Relaxed structures from a DFT study of GaMe3 adsorbed on bare wurtzite ZnO(10-10)

They can include metastable forms and reference structures, such as a clean host or a free molecule. Learned potentials proposed many of the starting structures, and made any amorphous part.

A slab (C3GaH9O64Zn64), relaxed in r2SCAN+rVV10 with the first 64 atoms held:
141
Lattice="12.9027 0 0 0 10.3924 0 0 0 30" pbc="T T F"
O 1.611 1.972 5
O 4.837 1.972 5
O 8.062 1.972 5
O 11.288 1.972 5
O 1.611 7.168 5
O 4.837 7.168 5
O 8.062 7.168 5
O 11.288 7.168 5
Zn 1.607 0.163 5.344
Zn 4.833 0.163 5.344
Zn 8.059 0.163 5.344
Zn 11.284 0.163 5.344
Zn 1.607 5.359 5.344
Zn 4.833 5.359 5.344
Zn 8.059 5.359 5.344
Zn 11.284 5.359 5.344
Zn 3.224 2.578 5.815
Zn 6.45 2.578 5.815
Zn 9.675 2.578 5.815
Zn 12.901 2.578 5.815
Zn 3.224 7.774 5.815
Zn 6.45 7.774 5.815
Zn 9.675 7.774 5.815
Zn 12.901 7.774 5.815
O 3.22 4.541 5.964
O 6.446 4.541 5.964
O 9.671 4.541 5.964
O 12.897 4.541 5.964
O 3.22 9.737 5.964
O 6.446 9.737 5.964
O 9.671 9.737 5.964
O 12.897 9.737 5.964
O 0.003 1.941 7.765
O 3.228 1.941 7.765
O 6.454 1.941 7.765
O 9.68 1.941 7.765
O 0.003 7.137 7.765
O 3.228 7.137 7.765
O 6.454 7.137 7.765
O 9.68 7.137 7.765
Zn -0.001 5.179 7.878
Zn 3.225 5.179 7.878
Zn 6.45 5.179 7.878
Zn 9.676 5.179 7.878
Zn -0.001 10.376 7.878
Zn 3.225 10.376 7.878
Zn 6.45 10.376 7.878
Zn 9.676 10.376 7.878
Zn 1.616 2.556 8.675
Zn 4.841 2.556 8.675
Zn 8.067 2.556 8.675
Zn 11.293 2.556 8.675
Zn 1.616 7.752 8.675
Zn 4.841 7.752 8.675
Zn 8.067 7.752 8.675
Zn 11.293 7.752 8.675
O 1.612 4.53 8.758
O 4.838 4.53 8.758
O 8.064 4.53 8.758
O 11.289 4.53 8.758
O 1.612 9.726 8.758
O 4.838 9.726 8.758
O 8.064 9.726 8.758
O 11.289 9.726 8.758
O 1.614 1.926 10.546
O 4.817 1.945 10.57
O 8.066 1.932 10.559
O 11.316 1.946 10.573
Zn 4.837 5.148 10.639
Zn 11.292 5.148 10.639
Zn 1.613 5.168 10.623
Zn 8.064 5.156 10.637
O 1.614 7.139 10.562
O 4.836 7.124 10.56
O 8.065 7.131 10.561
O 11.294 7.124 10.56
Zn 8.064 10.35 10.641
Zn 1.614 10.351 10.639
Zn 4.833 10.363 10.64
Zn 11.295 10.365 10.639
Zn 6.446 2.576 11.434
Zn 9.686 2.578 11.433
Zn 3.23 7.781 11.443
Zn 6.448 7.779 11.438
Zn 9.682 7.779 11.437
Zn 12.901 7.782 11.442
Zn 0.042 2.576 11.489
Zn 3.189 2.575 11.484
O 0.014 4.543 11.543
O 3.213 4.542 11.543
O 6.453 4.535 11.542
O 9.676 4.536 11.541
O 6.447 9.736 11.546
O 9.682 9.736 11.545
O 0.002 9.738 11.555
O 3.225 9.737 11.557
O 6.457 1.935 13.348
O 9.675 1.935 13.348
O 0.064 1.977 13.385
O 3.169 1.974 13.375
Zn 3.238 5.149 13.449
Zn 12.89 5.152 13.449
O 0.007 7.123 13.354
O 3.22 7.121 13.356
O 6.442 7.138 13.352
O 9.686 7.139 13.352
Zn 0.008 0.009 13.49
Zn 3.218 0.009 13.496
Zn 6.454 5.171 13.485
Zn 9.675 5.172 13.485
Zn 6.453 10.363 13.496
Zn 9.675 10.364 13.495
Zn 11.309 2.72 13.949
Zn 4.821 2.718 13.95
Zn 8.066 2.764 13.963
Zn 8.064 7.943 13.967
Zn 1.614 7.965 13.959
Zn 4.827 7.96 13.969
Zn 11.301 7.962 13.966
O 4.84 4.538 14.27
O 11.289 4.54 14.268
O 8.065 4.573 14.312
O 1.611 9.767 14.322
O 4.829 9.771 14.307
O 8.065 9.753 14.312
O 11.301 9.773 14.305
O 1.612 4.597 14.356
Zn 1.618 2.547 14.46
H 1.405 1.144 16.262
Ga 1.609 4.493 16.296
C 1.778 2.157 16.471
H 4.169 4.722 16.476
H 11.939 4.483 16.611
H 2.816 2.046 16.788
H 12.608 6.097 16.787
C 12.779 5.041 17.02
C 3.315 5.063 17.059
H 3.345 6.157 17.1
H 1.187 2.459 17.342
H 3.402 4.701 18.086
H 12.788 4.947 18.108

A slab (C3GaH9O64Zn64), relaxed in r2SCAN+rVV10 with the first 64 atoms held:
141
Lattice="12.9027 0 0 0 10.3924 0 0 0 30" pbc="T T F"
O 1.611 1.972 5
O 4.837 1.972 5
O 8.062 1.972 5
O 11.288 1.972 5
O 1.611 7.168 5
O 4.837 7.168 5
O 8.062 7.168 5
O 11.288 7.168 5
Zn 1.607 0.163 5.344
Zn 4.833 0.163 5.344
Zn 8.059 0.163 5.344
Zn 11.284 0.163 5.344
Zn 1.607 5.359 5.344
Zn 4.833 5.359 5.344
Zn 8.059 5.359 5.344
Zn 11.284 5.359 5.344
Zn 3.224 2.578 5.815
Zn 6.45 2.578 5.815
Zn 9.675 2.578 5.815
Zn 12.901 2.578 5.815
Zn 3.224 7.774 5.815
Zn 6.45 7.774 5.815
Zn 9.675 7.774 5.815
Zn 12.901 7.774 5.815
O 3.22 4.541 5.964
O 6.446 4.541 5.964
O 9.671 4.541 5.964
O 12.897 4.541 5.964
O 3.22 9.737 5.964
O 6.446 9.737 5.964
O 9.671 9.737 5.964
O 12.897 9.737 5.964
O 0.003 1.941 7.765
O 3.228 1.941 7.765
O 6.454 1.941 7.765
O 9.68 1.941 7.765
O 0.003 7.137 7.765
O 3.228 7.137 7.765
O 6.454 7.137 7.765
O 9.68 7.137 7.765
Zn -0.001 5.179 7.878
Zn 3.225 5.179 7.878
Zn 6.45 5.179 7.878
Zn 9.676 5.179 7.878
Zn -0.001 10.376 7.878
Zn 3.225 10.376 7.878
Zn 6.45 10.376 7.878
Zn 9.676 10.376 7.878
Zn 1.616 2.556 8.675
Zn 4.841 2.556 8.675
Zn 8.067 2.556 8.675
Zn 11.293 2.556 8.675
Zn 1.616 7.752 8.675
Zn 4.841 7.752 8.675
Zn 8.067 7.752 8.675
Zn 11.293 7.752 8.675
O 1.612 4.53 8.758
O 4.838 4.53 8.758
O 8.064 4.53 8.758
O 11.289 4.53 8.758
O 1.612 9.726 8.758
O 4.838 9.726 8.758
O 8.064 9.726 8.758
O 11.289 9.726 8.758
O 1.613 1.932 10.558
O 4.84 1.94 10.577
O 8.066 1.932 10.557
O 11.292 1.946 10.553
Zn 4.839 5.143 10.646
Zn 1.622 5.157 10.641
Zn 8.055 5.157 10.641
Zn 11.291 5.16 10.635
O 1.611 7.134 10.567
O 4.84 7.122 10.558
O 8.068 7.134 10.567
O 11.291 7.132 10.556
Zn 1.617 10.353 10.634
Zn 4.839 10.358 10.642
Zn 8.06 10.353 10.633
Zn 11.29 10.372 10.622
Zn 0.002 2.617 11.432
Zn 9.678 2.618 11.431
Zn 3.231 7.776 11.441
Zn 6.448 7.776 11.441
Zn 3.215 2.568 11.474
Zn 6.465 2.568 11.474
Zn 9.687 7.753 11.457
Zn 12.896 7.754 11.458
O 9.687 9.717 11.526
O 12.893 9.718 11.527
O 3.226 4.528 11.551
O 6.452 4.528 11.551
O 0.002 4.572 11.552
O 9.677 4.573 11.551
O 3.226 9.736 11.553
O 6.452 9.736 11.553
O 0.003 1.956 13.3
O 9.678 1.956 13.297
O 3.233 7.113 13.348
O 6.446 7.112 13.348
Zn 0.06 0.012 13.398
Zn 9.617 0.012 13.395
O 3.197 1.94 13.395
O 6.483 1.939 13.396
O 9.726 7.158 13.392
O 12.855 7.159 13.393
Zn 3.223 5.14 13.5
Zn 6.456 5.139 13.501
Zn 9.701 5.165 13.511
Zn 12.88 5.166 13.512
Zn 3.225 10.364 13.505
Zn 6.454 10.364 13.505
Zn 4.84 2.726 13.987
Zn 1.618 7.903 13.966
Zn 4.84 7.94 13.97
Zn 8.061 7.902 13.966
Zn 1.577 2.737 14.092
Zn 8.105 2.734 14.097
Zn 11.291 2.684 14.065
Zn 11.29 8.014 14.076
O 4.839 4.542 14.313
O 11.291 4.519 14.33
O 1.601 4.575 14.319
O 8.078 4.574 14.319
O 1.6 9.72 14.283
O 8.079 9.719 14.281
O 4.839 9.751 14.316
O 11.29 9.895 14.305
H 0.884 0.939 15.825
H 8.782 0.954 15.809
H 12.809 2.449 16.045
H 9.767 2.46 16.036
Ga 11.282 0.266 16.194
C 0.038 1.4 16.348
C 9.627 1.412 16.337
H 10.369 8.319 16.724
H 12.152 8.303 16.733
C 11.264 8.871 17.041
H 0.306 1.445 17.409
H 9.353 1.456 17.396
H 11.259 8.866 18.133

A slab (C3GaH9O64Zn64), relaxed in r2SCAN+rVV10 with the first 64 atoms held:
141
Lattice="12.9027 0 0 0 10.3924 0 0 0 30" pbc="T T F"
O 1.611 1.972 5
O 4.837 1.972 5
O 8.062 1.972 5
O 11.288 1.972 5
O 1.611 7.168 5
O 4.837 7.168 5
O 8.062 7.168 5
O 11.288 7.168 5
Zn 1.607 0.163 5.344
Zn 4.833 0.163 5.344
Zn 8.059 0.163 5.344
Zn 11.284 0.163 5.344
Zn 1.607 5.359 5.344
Zn 4.833 5.359 5.344
Zn 8.059 5.359 5.344
Zn 11.284 5.359 5.344
Zn 3.224 2.578 5.815
Zn 6.45 2.578 5.815
Zn 9.675 2.578 5.815
Zn 12.901 2.578 5.815
Zn 3.224 7.774 5.815
Zn 6.45 7.774 5.815
Zn 9.675 7.774 5.815
Zn 12.901 7.774 5.815
O 3.22 4.541 5.964
O 6.446 4.541 5.964
O 9.671 4.541 5.964
O 12.897 4.541 5.964
O 3.22 9.737 5.964
O 6.446 9.737 5.964
O 9.671 9.737 5.964
O 12.897 9.737 5.964
O 0.003 1.941 7.765
O 3.228 1.941 7.765
O 6.454 1.941 7.765
O 9.68 1.941 7.765
O 0.003 7.137 7.765
O 3.228 7.137 7.765
O 6.454 7.137 7.765
O 9.68 7.137 7.765
Zn -0.001 5.179 7.878
Zn 3.225 5.179 7.878
Zn 6.45 5.179 7.878
Zn 9.676 5.179 7.878
Zn -0.001 10.376 7.878
Zn 3.225 10.376 7.878
Zn 6.45 10.376 7.878
Zn 9.676 10.376 7.878
Zn 1.616 2.556 8.675
Zn 4.841 2.556 8.675
Zn 8.067 2.556 8.675
Zn 11.293 2.556 8.675
Zn 1.616 7.752 8.675
Zn 4.841 7.752 8.675
Zn 8.067 7.752 8.675
Zn 11.293 7.752 8.675
O 1.612 4.53 8.758
O 4.838 4.53 8.758
O 8.064 4.53 8.758
O 11.289 4.53 8.758
O 1.612 9.726 8.758
O 4.838 9.726 8.758
O 8.064 9.726 8.758
O 11.289 9.726 8.758
O 1.614 1.937 10.564
O 4.847 1.932 10.556
O 8.065 1.94 10.569
O 11.283 1.932 10.556
Zn 1.613 5.164 10.622
Zn 4.838 5.163 10.638
Zn 8.064 5.157 10.635
Zn 11.29 5.163 10.637
O 1.614 7.13 10.556
O 4.822 7.136 10.57
O 8.065 7.132 10.558
O 11.308 7.136 10.57
Zn 4.841 10.349 10.64
Zn 11.287 10.349 10.639
Zn 1.613 10.352 10.639
Zn 8.065 10.358 10.642
Zn 3.238 2.57 11.438
Zn 12.893 2.57 11.438
Zn 6.448 7.785 11.432
Zn 9.682 7.786 11.432
Zn 6.449 2.579 11.459
Zn 9.682 2.579 11.46
O 0.011 4.532 11.54
O 3.215 4.532 11.541
O 6.45 4.539 11.538
O 9.678 4.539 11.537
Zn 0.025 7.785 11.473
Zn 3.203 7.784 11.474
O -0.001 9.741 11.545
O 3.227 9.741 11.545
O 6.453 9.743 11.554
O 9.676 9.743 11.554
O 3.264 1.928 13.346
O 12.866 1.928 13.346
O 6.465 7.146 13.343
O 9.664 7.146 13.342
O 6.431 1.955 13.379
O 9.699 1.955 13.379
Zn 0 5.188 13.435
Zn 3.225 5.187 13.438
O 0.047 7.147 13.375
O 3.18 7.146 13.376
Zn 6.472 5.182 13.475
Zn 9.655 5.183 13.474
Zn 3.235 10.339 13.493
Zn 12.894 10.339 13.493
Zn 6.438 10.378 13.506
Zn 9.691 10.378 13.507
Zn 1.614 2.606 13.962
Zn 8.065 2.741 13.984
Zn 4.832 2.785 14.045
Zn 11.297 2.785 14.045
Zn 4.83 7.919 13.96
Zn 11.299 7.919 13.959
Zn 8.064 7.99 13.964
O 1.611 4.472 14.298
O 4.835 4.618 14.267
O 8.064 4.557 14.312
O 11.292 4.619 14.264
Zn 1.613 7.934 14.254
O 4.841 9.729 14.315
O 11.288 9.729 14.315
O 1.613 9.796 14.322
O 8.065 9.796 14.316
H 0.697 6.821 15.905
H 2.533 6.819 15.909
H 3.267 2.499 16.244
H 12.834 2.514 16.244
Ga 1.608 4.495 16.33
C 1.614 6.501 16.427
H 4.168 4.01 16.519
H 11.947 4.031 16.53
C 3.255 3.468 16.768
C 12.856 3.481 16.772
H 1.611 6.995 17.398
H 3.271 3.217 17.832
H 12.844 3.225 17.835

The free adsorbate (C3GaH9), relaxed in r2SCAN+rVV10:
13
C3GaH9
Ga 0.003 0.003 0.004
C -1.735 0.909 0.014
H -1.977 1.207 1.039
H -2.545 0.275 -0.346
H -1.71 1.824 -0.581
C 1.659 1.044 0.137
H 1.485 2.09 0.39
H 2.184 1.013 -0.822
H 2.336 0.61 0.876
C 0.079 -1.95 -0.147
H -0.592 -2.419 0.576
H -0.27 -2.255 -1.138
H 1.082 -2.351 -0.003
